Relaxed point defects in C6Si8O7 (P-31m)

Each is one defect in a periodic cell, named by the atoms that it adds and removes. Nearby atoms may have rearranged, and its site needn't be the most stable one. Unless it was free, the lattice is the bulk crystal's, which may come from another functional.

C in place of one Si atom (C25O28Si31, charge -1, atomic moments summing to 0.6 μB), loosely relaxed in r2SCAN:
84
Lattice="0 0 10.5434 10.6463 0 0 5.3231 9.22 0" pbc="T T T"
C 8.007 1.512 0.826
C 5.252 3.017 0.836
C 10.622 3.072 0.82
C 2.623 4.535 0.774
C 7.942 4.634 0.794
C 5.291 6.118 0.833
C 10.59 6.164 0.827
C 13.318 7.676 0.81
C 5.491 9.204 0.809
C 10.623 9.21 0.783
C 7.852 7.845 0.894
C 2.483 1.295 1.312
Si 9.828 1.495 1.439
Si 4.373 4.572 1.437
Si 9.71 4.606 1.442
Si 12.405 6.116 1.421
Si 4.464 7.687 1.433
C 7.02 9.18 1.427
Si 12.395 9.2 1.427
Si 4.339 1.439 1.508
Si 1.734 2.987 1.513
Si 7.07 3.069 1.451
Si 7.061 6.179 1.47
Si 9.698 7.745 1.461
O 6.83 8.956 2.875
O 4.699 1.336 3.136
O 9.974 1.302 3.08
O 7.214 3.273 3.09
O 12.435 3.392 3.133
O 4.151 4.609 3.077
O 9.495 4.618 3.084
O 7.184 5.925 3.102
O 12.535 6.014 3.058
O 9.907 7.905 3.095
O 15.116 7.866 3.075
O 12.248 9.17 3.068
Si 5.363 9.134 3.61
Si 7.966 4.608 3.683
Si 13.266 4.684 3.672
Si 10.73 9.198 3.687
O 5.422 9.126 5.213
O 7.98 4.626 5.277
O 13.285 4.775 5.256
O 10.781 9.156 5.272
Si 13.33 4.723 6.84
Si 5.328 9.192 6.814
Si 7.975 4.638 6.87
Si 10.718 9.15 6.856
O 11.273 1.363 7.384
O 3.565 3.463 7.37
O 11.804 4.629 7.449
O 9.192 9.017 7.407
O 14.455 9.143 7.449
O 6.076 1.301 7.459
O 8.753 3.319 7.458
O 6.446 4.614 7.462
O 8.717 5.971 7.479
O 14.049 6.056 7.464
O 6.14 7.914 7.459
O 11.534 7.868 7.465
Si 3.57 0.026 9.034
Si 0.923 1.541 9.019
Si 3.558 3.1 8.995
Si 8.93 0.003 9.094
Si 6.198 1.52 9.097
Si 8.879 3.107 9.095
Si 6.236 4.617 9.104
Si 11.573 4.614 9.089
Si 8.857 6.162 9.122
Si 14.192 6.154 9.104
Si 6.227 7.728 9.102
Si 11.55 7.711 9.106
C 2.694 1.567 9.305
C 8.002 1.544 9.687
C 5.326 3.079 9.703
C 10.662 3.079 9.689
C 2.677 4.608 9.74
C 5.336 6.162 9.701
C 10.653 6.158 9.697
C 13.328 7.699 9.71
C 0.058 0.025 9.777
C 5.325 0.006 9.752
C 7.992 4.626 9.766
C 7.986 7.733 9.763

C in place of one Si atom (C25O28Si31, charge -3, atomic moments summing to 0.6 μB), loosely relaxed in r2SCAN:
84
Lattice="0 0 10.5434 10.6463 0 0 5.3231 9.22 0" pbc="T T T"
C 5.265 3.029 0.816
C 10.629 3.08 0.799
C 2.631 4.539 0.761
C 7.954 4.676 0.761
C 5.306 6.136 0.798
C 10.587 6.187 0.815
C 5.563 9.217 0.804
C 10.627 9.218 0.757
C 8.03 1.53 0.867
C 13.351 7.684 0.866
C 2.478 1.265 1.334
C 7.8 7.949 1.337
C 7.118 9.217 1.252
Si 7.089 3.081 1.426
Si 4.39 4.595 1.412
Si 9.712 4.621 1.413
Si 12.411 6.133 1.426
Si 12.421 9.217 1.425
Si 4.356 1.437 1.5
Si 9.877 1.483 1.468
Si 1.737 2.978 1.495
Si 7.059 6.236 1.495
Si 4.553 7.732 1.468
Si 9.679 7.778 1.501
O 4.745 1.332 3.122
O 10.009 1.322 3.076
O 7.212 3.213 3.065
O 12.456 3.388 3.114
O 4.164 4.612 3.059
O 9.487 4.606 3.059
O 7.13 5.825 3.114
O 12.534 6.001 3.065
O 4.682 7.896 3.076
O 10.068 7.884 3.122
O 12.324 9.218 3.056
Si 7.958 4.54 3.657
Si 13.281 4.674 3.657
Si 10.819 9.219 3.683
Si 5.354 9.218 3.895
O 6.872 9.216 4.144
O 7.982 4.436 5.243
O 13.307 4.775 5.244
O 5.687 0.001 5.252
O 9.822 -0.001 5.296
Si 5.535 -0.001 6.827
Si 10.298 -0.001 6.809
Si 8.023 4.477 6.833
Si 13.346 4.737 6.833
O 3.988 0 7.236
O 11.103 1.324 7.346
O 3.645 3.526 7.348
O 8.969 5.687 7.347
O 5.779 7.893 7.345
O 6.501 4.634 7.431
O 11.823 4.581 7.431
O 6.23 1.34 7.47
O 8.667 3.116 7.466
O 13.989 6.099 7.466
O 11.55 7.877 7.469
O 8.868 0 7.599
Si 0.905 1.506 8.948
Si 6.228 7.711 8.947
Si 8.876 9.218 8.854
Si 3.559 3.076 8.96
Si 8.882 6.14 8.958
Si 6.22 1.511 9.113
Si 8.867 3.063 9.108
Si 6.253 4.623 9.076
Si 11.576 4.594 9.076
Si 14.19 6.154 9.108
Si 11.542 7.706 9.112
C 2.682 1.553 9.173
C 8.005 7.664 9.17
Si 14.228 9.219 9.214
C 5.33 3.074 9.679
C 10.661 3.059 9.664
C 2.681 4.591 9.726
C 8.005 4.626 9.725
C 10.653 6.143 9.679
C 5.339 6.158 9.663
C 10.625 9.218 9.717
C 7.999 1.537 9.774
C 13.322 7.68 9.773
C 5.404 9.218 9.757

C in place of one O atom (C25O27Si32, charge +2), loosely relaxed in r2SCAN:
84
Lattice="0 0 10.5434 10.6463 0 0 5.3231 9.22 0" pbc="T T T"
C 5.343 0 0.769
C 2.685 1.55 0.798
C 8.002 1.54 0.821
C 5.338 3.072 0.812
C 10.665 3.066 0.808
C 2.678 4.613 0.766
C 8.006 4.602 0.759
C 5.341 6.15 0.801
C 10.666 6.144 0.808
C 8.012 7.667 0.783
C 13.326 7.679 0.84
C 5.351 9.217 0.757
Si 12.434 3.101 1.445
Si 9.744 4.612 1.449
Si 7.109 6.13 1.437
Si 1.773 0.001 1.468
Si 7.081 0.006 1.472
Si 4.451 1.522 1.459
Si 9.775 1.523 1.456
Si 7.103 3.096 1.459
Si 4.415 4.618 1.455
Si 12.43 6.131 1.468
Si 4.463 7.714 1.462
Si 9.781 7.7 1.456
O 6.865 0.019 3.093
O 4.569 1.32 3.078
O 9.892 1.355 3.078
O 1.911 3.256 3.075
O 7.212 3.306 3.077
O 4.195 4.611 3.079
O 9.514 4.609 3.071
O 7.228 5.95 3.062
O 12.537 5.909 3.087
O 4.653 7.89 3.087
O 9.948 7.862 3.072
C 7.097 9.134 3.318
Si 2.667 4.59 3.688
Si 7.987 4.624 3.682
Si 10.652 9.211 3.691
Si 10.62 0.041 3.756
O 10.357 0.064 5.314
O 2.665 4.587 5.268
O 7.985 4.619 5.262
O 10.661 9.215 5.271
Si 2.659 4.606 6.85
Si 7.984 4.604 6.843
Si 10.557 0.019 6.873
Si 10.651 9.218 6.851
O 6.454 4.611 7.449
O 8.753 5.925 7.449
O 6.045 7.919 7.438
O 3.797 0 7.454
O 9.048 0.004 7.507
O 6.086 1.325 7.462
O 11.371 1.329 7.451
O 3.427 3.286 7.461
O 8.743 3.278 7.453
O 11.776 4.599 7.455
O 14.06 5.936 7.46
O 11.412 7.895 7.467
Si 0.875 1.513 9.071
Si 6.201 1.518 9.083
Si 3.541 3.088 9.08
Si 8.866 3.083 9.075
Si 6.235 4.607 9.072
Si 11.555 4.605 9.078
Si 3.54 6.128 9.083
Si 8.87 6.123 9.068
Si 6.2 7.704 9.055
Si 11.525 7.7 9.088
Si 8.893 9.217 9.073
Si 14.2 9.216 9.122
C 2.645 1.537 9.721
C 7.966 1.546 9.745
C 5.31 3.078 9.725
C 10.634 3.071 9.719
C 10.635 6.148 9.718
C 5.313 6.155 9.714
C 7.97 7.68 9.708
C 5.306 0.005 9.774
C 10.626 0.005 9.774
C 7.972 4.611 9.767
C 13.293 4.613 9.768
C 13.292 7.683 9.752

O in place of one Si atom (C24O29Si31, charge +2), loosely relaxed in r2SCAN:
84
Lattice="0 0 10.5434 10.6463 0 0 5.3231 9.22 0" pbc="T T T"
C 2.798 1.773 0.68
C 8.13 7.426 0.678
C 7.959 1.538 0.83
C 5.296 3.082 0.792
C 10.632 3.059 0.85
C 7.985 4.594 0.752
C 13.304 4.616 0.757
C 5.31 6.146 0.849
C 10.629 6.125 0.792
C 13.292 7.677 0.835
C 10.654 9.212 0.793
C 10.566 0 0.878
Si 7.083 3.079 1.445
Si 12.415 6.131 1.448
O 1.306 0.01 1.475
Si 4.467 1.488 1.469
Si 9.705 1.553 1.505
Si 12.398 3.108 1.468
Si 4.403 4.605 1.454
Si 9.73 4.602 1.454
Si 7.076 6.106 1.466
Si 9.794 7.711 1.467
Si 15.043 7.659 1.507
Si 12.4 9.215 1.471
O 1.382 0.048 2.947
O 4.554 1.319 3.09
O 9.741 1.333 3.138
O 1.9 3.273 3.086
O 7.198 3.296 3.065
O 4.185 4.597 3.079
O 9.506 4.609 3.078
O 7.226 5.942 3.085
O 12.527 5.918 3.069
O 9.875 7.886 3.088
O 15.112 7.87 3.14
O 12.17 9.212 3.098
Si 10.517 0.005 3.7
Si 7.978 4.606 3.683
Si 13.304 4.606 3.686
Si 10.64 9.211 3.703
O 0.089 0.003 5.278
O 7.976 4.583 5.263
O 13.303 4.632 5.265
O 10.631 9.21 5.282
Si 7.987 4.586 6.842
Si 13.311 4.627 6.844
Si 5.394 9.217 6.879
Si 10.66 9.213 6.862
O 3.448 3.301 7.436
O 8.774 5.91 7.435
O 0.826 1.307 7.526
O 6.106 1.316 7.46
O 8.756 3.267 7.457
O 6.462 4.615 7.454
O 11.785 4.6 7.456
O 3.433 5.944 7.46
O 6.147 7.905 7.524
O 11.432 7.891 7.462
O 9.135 9.212 7.49
O 14.521 9.216 7.507
Si 6.238 1.508 9.085
Si 3.591 3.139 9.052
Si 8.877 3.075 9.083
Si 6.247 4.611 9.08
Si 11.572 4.602 9.082
Si 3.555 6.134 9.087
Si 8.917 6.071 9.052
Si 11.563 7.703 9.088
Si 8.966 9.213 9.119
Si 14.256 9.215 9.13
Si 0.887 1.534 9.152
Si 6.212 7.678 9.151
C 8.011 1.531 9.719
C 5.352 3.062 9.705
C 10.653 3.084 9.734
C 5.332 6.13 9.732
C 10.677 6.149 9.707
C 13.336 7.68 9.721
C 2.697 1.545 9.765
C 2.676 4.607 9.759
C 7.997 4.604 9.759
C 8.021 7.665 9.769
C 10.693 9.216 9.777
C 0.06 0 9.881

O in place of one Si atom (C24O29Si31, charge -2), loosely relaxed in r2SCAN:
84
Lattice="0 0 10.5434 10.6463 0 0 5.3231 9.22 0" pbc="T T T"
C 2.898 1.939 0.49
C 7.796 7.741 0.743
C 5.504 9.087 0.742
C 5.325 0.035 0.771
C 10.699 3.088 0.819
C 8.03 4.63 0.783
C 13.301 4.723 0.802
C 5.321 6.124 0.821
C 10.608 6.22 0.839
C 8.094 1.523 0.881
C 5.432 3.103 0.86
C 13.338 7.733 0.918
O 6.955 8.884 1.132
Si 4.436 1.58 1.371
Si 1.862 3.119 1.367
Si 4.429 4.613 1.445
Si 9.778 4.628 1.439
Si 7.086 6.123 1.435
Si 9.663 7.806 1.432
Si 7.088 0.037 1.485
Si 9.975 1.461 1.481
Si 7.197 3.094 1.465
Si 12.424 6.201 1.489
Si 4.518 7.681 1.501
O 4.516 1.38 3.027
O 1.959 3.276 3.028
O 6.789 0.043 3.104
O 10.076 1.268 3.083
O 7.285 3.278 3.108
O 4.209 4.644 3.09
O 9.554 4.632 3.083
O 7.238 5.922 3.069
O 12.52 5.928 3.124
O 4.736 7.871 3.094
O 9.826 7.932 3.069
Si 5.234 0.057 3.661
Si 2.672 4.595 3.677
Si 8.024 4.622 3.677
Si 5.508 9.179 3.855
O 7.042 9.184 3.964
O 5.319 0.033 5.257
O 2.683 4.596 5.28
O 8.01 4.61 5.271
O 15.402 9.181 5.317
Si 10.66 9.206 6.849
Si 15.773 9.185 6.844
Si 2.694 4.625 6.882
Si 7.989 4.585 6.862
O 11.251 1.288 7.418
O 8.774 5.898 7.45
O 5.975 7.872 7.399
O 9.132 9.135 7.417
O 6.077 1.322 7.468
O 8.725 3.248 7.463
O 3.529 3.391 7.528
O 6.46 4.606 7.454
O 11.795 4.581 7.459
O 14.012 6.01 7.471
O 11.448 7.894 7.462
O 14.307 9.164 7.578
Si 0.853 1.467 9.047
Si 6.16 7.664 9.026
Si 8.853 9.183 9.046
Si 6.181 1.498 9.115
Si 8.855 3.053 9.108
Si 6.215 4.575 9.098
Si 11.552 4.586 9.099
Si 8.848 6.098 9.092
Si 14.151 6.119 9.12
Si 11.51 7.691 9.11
Si 3.509 3.047 9.203
Si 14.186 9.184 9.199
C 2.626 1.476 9.531
C 7.944 7.641 9.648
C 10.644 3.045 9.69
C 5.335 3.054 9.742
C 5.303 6.114 9.69
C 10.628 6.132 9.705
C 10.613 9.2 9.745
C 7.978 1.512 9.755
C 7.98 4.578 9.757
C 13.283 4.617 9.787
C 13.284 7.663 9.795
C 5.328 9.169 9.762

O in place of one Si atom (C24O29Si31, charge -4), loosely relaxed in r2SCAN:
84
Lattice="0 0 10.5434 10.6463 0 0 5.3231 9.22 0" pbc="T T T"
C 8.216 7.235 0.405
C 2.719 1.768 0.535
C 15.515 9.213 0.542
C 10.618 3.055 0.825
C 7.962 4.507 0.819
C 13.314 4.627 0.776
C 5.334 6.147 0.806
C 10.662 9.197 0.753
C 5.315 3.059 0.871
C 10.679 6.089 0.88
C 13.265 7.618 0.924
C 7.921 1.547 0.966
Si 7.153 6.124 1.343
Si 9.713 7.686 1.342
O 2.786 0.565 1.38
Si 4.319 1.426 1.432
Si 12.413 3.09 1.362
Si 4.429 4.601 1.424
Si 9.717 4.576 1.445
Si 15.104 7.724 1.434
Si 9.759 1.466 1.451
Si 7.053 3.067 1.514
Si 12.417 6.095 1.475
Si 12.386 9.182 1.472
O 1.97 3.222 3.016
O 7.295 5.983 3.017
O 4.619 7.906 3.049
O 9.799 7.91 3.007
O 9.97 1.294 3.06
O 4.641 1.373 3.087
O 4.21 4.632 3.08
O 9.521 4.561 3.103
O 12.51 5.859 3.118
O 12.136 9.125 3.104
O 7.159 3.341 3.158
Si 10.588 9.196 3.646
Si 2.68 4.551 3.654
Si 7.986 4.655 3.679
Si 5.357 9.2 3.85
O 6.887 9.176 4.012
O 2.67 4.584 5.258
O 8.011 4.651 5.291
O 10.703 9.174 5.25
O 15.246 9.217 5.333
Si 10.716 9.216 6.845
Si 10.314 0.01 6.876
Si 8.036 4.586 6.899
Si 13.333 4.657 6.855
O 3.854 0.049 7.364
O 11.199 1.331 7.372
O 3.564 3.406 7.423
O 5.879 7.914 7.37
O 6.147 1.324 7.467
O 8.675 3.185 7.482
O 6.49 4.646 7.467
O 11.806 4.577 7.452
O 8.9 5.792 7.543
O 14.015 6.02 7.456
O 11.437 7.875 7.471
O 8.888 0.007 7.681
Si 3.561 0.036 8.998
Si 0.878 1.518 9.001
Si 6.207 7.748 8.998
Si 6.232 1.513 9.128
Si 3.583 3.118 9.065
Si 8.843 3.068 9.14
Si 6.25 4.622 9.116
Si 11.559 4.617 9.105
Si 14.182 6.17 9.116
Si 11.541 7.71 9.129
Si 8.854 6.161 9.237
Si 8.979 0.008 9.379
C 7.979 7.741 9.447
C 2.67 1.597 9.502
C 0.138 0.022 9.683
C 5.316 0.01 9.728
C 5.34 3.08 9.728
C 10.647 3.075 9.688
C 2.682 4.624 9.743
C 5.338 6.168 9.672
C 7.982 1.548 9.849
C 7.98 4.58 9.798
C 10.677 6.144 9.759
C 13.308 7.674 9.816

O in place of one Si atom (C24O29Si31, charge -6), loosely relaxed in r2SCAN:
84
Lattice="0 0 10.5434 10.6463 0 0 5.3231 9.22 0" pbc="T T T"
C 8.338 7.198 0.277
C 10.067 0.042 0.464
C 2.788 1.718 0.557
C 5.322 6.085 0.709
C 10.672 9.219 0.728
C 10.686 3.064 0.816
C 2.679 4.635 0.784
C 8.007 4.575 0.849
C 5.363 3.073 0.856
C 10.737 6.089 0.855
C 13.307 7.649 0.936
C 7.931 1.583 0.978
Si 4.395 1.503 1.326
Si 1.855 3.029 1.343
Si 9.773 7.663 1.27
Si 9.788 1.503 1.442
Si 4.446 4.622 1.369
Si 9.76 4.583 1.433
Si 7.11 3.129 1.506
Si 12.478 6.129 1.464
Si 7.087 6.418 1.457
Si 4.765 7.787 1.545
Si 12.432 9.189 1.463
O 6.421 7.867 1.96
O 4.485 1.322 3.004
O 10.105 1.396 3.045
O 2.047 3.21 3.014
O 4.256 4.665 3.047
O 9.804 7.89 2.958
O 9.611 4.516 3.103
O 7.387 5.93 3.107
O 12.529 5.855 3.118
O 14.961 8.095 3.15
O 12.09 9.2 3.088
O 7.218 3.299 3.171
Si 2.727 4.559 3.627
Si 10.542 9.205 3.593
Si 8.075 4.603 3.683
Si 10.541 0.04 3.961
O 6.688 9.185 4.451
O 2.73 4.583 5.244
O 10.672 9.218 5.206
O 8.13 4.554 5.302
O 9.679 0.192 5.396
Si 5.411 0.031 6.812
Si 2.722 4.664 6.848
Si 10.275 0.096 6.885
Si 8.116 4.556 6.911
O 3.877 0.104 7.319
O 5.828 7.968 7.327
O 6.176 1.349 7.44
O 11.222 1.378 7.377
O 3.627 3.449 7.434
O 11.841 4.549 7.437
O 13.985 6.056 7.443
O 11.45 7.907 7.435
O 8.725 3.157 7.514
O 6.562 4.63 7.453
O 8.978 5.762 7.539
O 8.884 0.074 7.754
Si 3.568 0.048 8.954
Si 0.909 1.521 9.012
Si 6.203 7.768 8.955
Si 6.258 1.537 9.113
Si 3.6 3.122 9.095
Si 11.596 4.614 9.099
Si 6.288 4.651 9.109
Si 14.197 6.192 9.113
Si 11.579 7.72 9.107
Si 8.865 3.08 9.178
Si 8.893 6.176 9.267
C 7.991 7.757 9.338
Si 8.995 0.029 9.449
C 2.711 1.591 9.474
C 5.347 6.177 9.598
C 0.194 0.034 9.692
C 5.333 0.021 9.693
C 5.368 3.102 9.718
C 10.68 3.083 9.692
C 2.707 4.629 9.749
C 10.731 6.144 9.727
C 8.004 4.605 9.82
C 13.323 7.681 9.821
C 7.98 1.58 9.866

O in place of one Si atom (C24O29Si31, charge +1, atomic moments summing to 0.5 μB), loosely relaxed in r2SCAN:
84
Lattice="0 0 10.5434 10.6463 0 0 5.3231 9.22 0" pbc="T T T"
C 2.807 1.773 0.671
C 8.131 7.435 0.669
C 7.966 1.536 0.835
C 5.339 3.084 0.814
C 2.671 4.609 0.768
C 7.997 4.598 0.767
C 10.661 6.127 0.812
C 13.29 7.673 0.839
C 10.652 9.215 0.783
C 10.638 3.063 0.861
C 5.316 6.147 0.859
C 15.87 9.216 0.884
Si 4.467 1.51 1.447
Si 7.103 3.092 1.447
Si 12.425 6.118 1.449
Si 9.79 7.702 1.447
Si 9.708 1.557 1.507
Si 12.414 3.094 1.456
Si 4.418 4.597 1.454
Si 9.741 4.611 1.454
Si 7.092 6.115 1.454
Si 15.036 7.654 1.507
O 6.61 9.212 1.485
Si 12.393 9.215 1.463
O 1.358 0.026 2.966
O 4.547 1.323 3.077
O 9.731 1.336 3.144
O 1.912 3.261 3.083
O 7.216 3.3 3.075
O 4.196 4.591 3.085
O 9.519 4.617 3.085
O 12.539 5.911 3.076
O 7.235 5.95 3.082
O 9.867 7.89 3.076
O 15.082 7.869 3.144
O 12.162 9.216 3.092
Si 10.496 0 3.702
Si 2.666 4.593 3.683
Si 7.988 4.617 3.682
Si 10.628 9.216 3.686
O 0.051 -0.001 5.285
O 7.984 4.594 5.266
O 13.309 4.62 5.267
O 10.632 9.215 5.271
Si 7.997 4.592 6.85
Si 2.674 4.621 6.851
Si 5.367 9.217 6.887
Si 10.658 9.216 6.855
O 3.468 3.305 7.438
O 8.79 5.909 7.437
O 0.797 1.308 7.524
O 6.105 1.319 7.455
O 8.758 3.266 7.459
O 6.471 4.622 7.458
O 11.795 4.591 7.46
O 3.433 5.947 7.461
O 6.122 7.906 7.522
O 11.429 7.893 7.456
O 9.133 9.216 7.47
O 14.495 9.214 7.512
Si 6.229 1.514 9.085
Si 3.588 3.114 9.063
Si 8.88 3.083 9.092
Si 6.255 4.612 9.09
Si 11.577 4.6 9.092
Si 3.557 6.129 9.094
Si 8.91 6.097 9.062
Si 11.552 7.699 9.086
Si 8.94 9.216 9.103
Si 14.245 9.215 9.139
Si 0.894 1.52 9.157
Si 6.218 7.691 9.155
C 2.695 1.545 9.729
C 8.005 1.534 9.72
C 5.353 3.07 9.706
C 10.657 3.074 9.735
C 5.335 6.137 9.733
C 10.675 6.143 9.706
C 8.02 7.668 9.73
C 13.327 7.677 9.723
C 2.68 4.603 9.759
C 8.004 4.608 9.758
C 10.68 9.217 9.764
C 5.364 9.216 9.888

O in place of one Si atom (C24O29Si31, charge -1, atomic moments summing to 0.5 μB), loosely relaxed in r2SCAN:
84
Lattice="0 0 10.5434 10.6463 0 0 5.3231 9.22 0" pbc="T T T"
C 2.811 1.795 0.632
C 7.796 7.737 0.748
C 5.496 9.084 0.742
C 5.322 0.007 0.79
C 5.374 3.078 0.833
C 10.667 3.066 0.822
C 8.003 4.612 0.778
C 13.298 4.654 0.774
C 5.311 6.113 0.814
C 10.593 6.191 0.83
C 8.071 1.499 0.887
C 13.334 7.696 0.903
O 6.946 8.881 1.143
Si 4.463 1.532 1.427
Si 12.441 3.113 1.423
Si 4.418 4.604 1.439
Si 9.748 4.61 1.443
Si 7.071 6.114 1.438
Si 9.943 1.444 1.491
Si 7.166 3.072 1.459
Si 12.41 6.164 1.465
Si 4.513 7.669 1.506
Si 9.66 7.774 1.451
Si 12.41 9.219 1.497
O 6.801 0.006 3.115
O 10.092 1.276 3.086
O 4.543 1.361 3.064
O 1.929 3.28 3.058
O 7.245 3.277 3.095
O 4.194 4.63 3.076
O 9.529 4.614 3.081
O 7.219 5.917 3.068
O 12.511 5.923 3.094
O 4.742 7.879 3.092
O 9.834 7.908 3.081
Si 5.252 0.019 3.686
Si 2.662 4.607 3.669
Si 7.998 4.613 3.676
Si 5.543 9.184 3.841
O 7.081 9.188 3.898
O 5.312 0.014 5.276
O 7.999 4.602 5.267
O 13.307 4.634 5.26
O 15.473 9.21 5.316
Si 13.307 4.649 6.848
Si 15.824 9.209 6.844
Si 5.332 0 6.861
Si 7.988 4.593 6.854
O 11.327 1.298 7.44
O 3.483 3.357 7.432
O 6.457 4.608 7.448
O 11.777 4.596 7.448
O 8.761 5.913 7.446
O 6.004 7.885 7.4
O 6.092 1.326 7.473
O 8.734 3.262 7.464
O 14.022 5.996 7.46
O 11.428 7.901 7.473
O 9.129 9.205 7.455
O 14.35 9.202 7.569
Si 6.175 7.682 9.023
Si 0.866 1.501 9.068
Si 6.2 1.508 9.113
Si 3.552 3.111 9.065
Si 8.857 3.073 9.104
Si 6.229 4.601 9.087
Si 11.553 4.6 9.088
Si 8.854 6.119 9.082
Si 14.169 6.138 9.103
Si 11.521 7.702 9.113
Si 8.882 9.216 9.084
Si 14.205 9.206 9.185
C 2.668 1.555 9.645
C 5.33 3.069 9.71
C 10.647 3.064 9.694
C 5.314 6.132 9.686
C 10.637 6.142 9.699
C 7.954 7.673 9.656
C 7.987 1.527 9.759
C 7.984 4.6 9.752
C 13.304 4.612 9.752
C 13.301 7.675 9.778
C 5.351 9.191 9.763
C 10.634 9.215 9.765

O in place of one Si atom (C24O29Si31, charge -3, atomic moments summing to 0.5 μB), loosely relaxed in r2SCAN:
84
Lattice="0 0 10.5434 10.6463 0 0 5.3231 9.22 0" pbc="T T T"
C 8.17 7.299 0.479
C 2.724 1.778 0.562
C 15.745 9.211 0.677
C 10.632 3.08 0.83
C 7.982 4.513 0.811
C 2.682 4.635 0.774
C 5.345 6.125 0.815
C 10.678 9.202 0.758
C 7.988 1.51 0.924
C 5.35 3.046 0.869
C 10.694 6.12 0.868
C 13.32 7.651 0.887
O 2.825 0.581 1.397
Si 4.348 1.437 1.443
Si 12.425 3.111 1.378
Si 4.444 4.584 1.43
Si 9.735 4.604 1.446
Si 7.157 6.116 1.366
Si 9.714 7.706 1.364
Si 9.814 1.504 1.487
Si 7.101 3.049 1.494
Si 12.447 6.117 1.46
Si 4.499 7.685 1.469
Si 12.404 9.181 1.468
O 1.953 3.25 3.027
O 7.275 5.953 3.029
O 9.818 7.915 3.019
O 10.012 1.3 3.083
O 4.678 1.385 3.09
O 7.21 3.299 3.136
O 4.215 4.622 3.08
O 9.532 4.583 3.099
O 12.541 5.897 3.103
O 4.64 7.896 3.07
O 12.159 9.125 3.098
Si 2.682 4.574 3.654
Si 7.994 4.634 3.674
Si 10.609 9.203 3.652
Si 5.418 9.189 3.833
O 6.949 9.148 3.95
O 2.662 4.6 5.255
O 7.998 4.627 5.281
O 10.694 9.179 5.254
O 15.323 9.212 5.31
Si 10.374 0.002 6.839
Si 13.316 4.648 6.849
Si 10.68 9.213 6.843
Si 8.007 4.585 6.882
O 3.823 0.023 7.39
O 11.197 1.32 7.411
O 3.522 3.382 7.428
O 5.884 7.912 7.411
O 6.114 1.322 7.464
O 8.681 3.205 7.474
O 6.467 4.633 7.462
O 11.788 4.583 7.451
O 8.845 5.825 7.515
O 14.015 6.005 7.451
O 11.42 7.878 7.465
O 8.901 0.003 7.568
Si 3.528 0.029 9.024
Si 11.481 1.515 9.04
Si 6.163 7.73 9.04
Si 6.183 1.515 9.119
Si 3.546 3.108 9.07
Si 8.828 3.083 9.128
Si 6.226 4.612 9.108
Si 11.537 4.617 9.098
Si 14.165 6.15 9.104
Si 11.496 7.706 9.116
Si 8.846 0.004 9.2
Si 8.826 6.159 9.185
C 2.626 1.584 9.535
C 7.94 7.732 9.521
C 5.29 0.006 9.735
C 10.638 0.007 9.749
C 5.315 3.075 9.729
C 10.622 3.079 9.696
C 13.302 4.623 9.745
C 10.644 6.147 9.743
C 5.31 6.153 9.684
C 7.963 1.539 9.801
C 7.963 4.592 9.79
C 13.286 7.679 9.773

O in place of one Si atom (C24O29Si31, charge -5, atomic moments summing to 0.5 μB), loosely relaxed in r2SCAN:
84
Lattice="0 0 10.5434 10.6463 0 0 5.3231 9.22 0" pbc="T T T"
C 8.324 7.226 0.332
C 2.823 1.754 0.532
C 10.414 0.064 0.632
C 5.379 0.013 0.711
C 5.374 6.117 0.728
C 10.734 3.103 0.796
C 2.735 4.665 0.77
C 8.028 1.553 0.923
C 5.417 3.076 0.855
C 8.045 4.583 0.867
C 10.786 6.128 0.851
C 13.386 7.696 0.874
Si 4.43 1.518 1.313
Si 1.902 3.07 1.325
Si 9.797 7.683 1.273
Si 9.877 1.56 1.446
Si 4.502 4.636 1.377
Si 9.811 4.612 1.436
Si 12.543 6.166 1.441
Si 12.469 9.2 1.431
Si 7.18 3.106 1.494
Si 7.122 6.391 1.531
Si 4.819 7.768 1.618
O 6.396 7.753 2.26
O 4.496 1.323 2.99
O 2.073 3.229 2.998
O 4.292 4.67 3.048
O 9.826 7.902 2.957
O 10.163 1.441 3.061
O 9.691 4.481 3.102
O 7.464 5.846 3.145
O 12.591 5.893 3.094
O 14.802 8.163 3.143
O 12.119 9.218 3.053
O 7.321 3.214 3.159
Si 2.757 4.579 3.619
Si 10.579 9.217 3.578
Si 8.158 4.523 3.702
Si 10.094 0.137 4.069
O 6.025 9.101 5.097
O 5.338 0.004 5.19
O 2.739 4.575 5.232
O 8.189 4.507 5.315
O 9.164 0.48 5.357
Si 10.38 0.087 6.566
Si 5.405 0.023 6.794
Si 2.73 4.641 6.836
Si 8.125 4.557 6.917
O 3.869 0.073 7.318
O 11.203 1.373 7.337
O 5.835 7.955 7.336
O 6.171 1.34 7.426
O 3.61 3.414 7.436
O 11.847 4.558 7.428
O 14.018 6.026 7.421
O 11.448 7.899 7.412
O 8.743 3.166 7.521
O 6.569 4.62 7.459
O 8.953 5.785 7.56
O 14.306 9.201 7.578
Si 6.152 7.754 8.938
Si 3.546 0.031 8.952
Si 11.497 1.506 8.959
Si 6.245 1.52 9.091
Si 3.575 3.091 9.101
Si 6.284 4.639 9.109
Si 11.588 4.615 9.082
Si 14.203 6.166 9.083
Si 11.558 7.71 9.076
Si 8.872 3.088 9.17
Si 14.244 9.217 9.174
Si 8.863 6.187 9.282
C 7.938 7.766 9.394
C 2.659 1.559 9.469
C 5.339 6.162 9.616
C 0.039 0.023 9.725
C 5.322 0.009 9.678
C 5.372 3.08 9.714
C 10.677 3.079 9.675
C 2.701 4.624 9.738
C 10.723 6.149 9.721
C 8.014 1.533 9.804
C 8 4.599 9.839
C 13.333 7.691 9.757
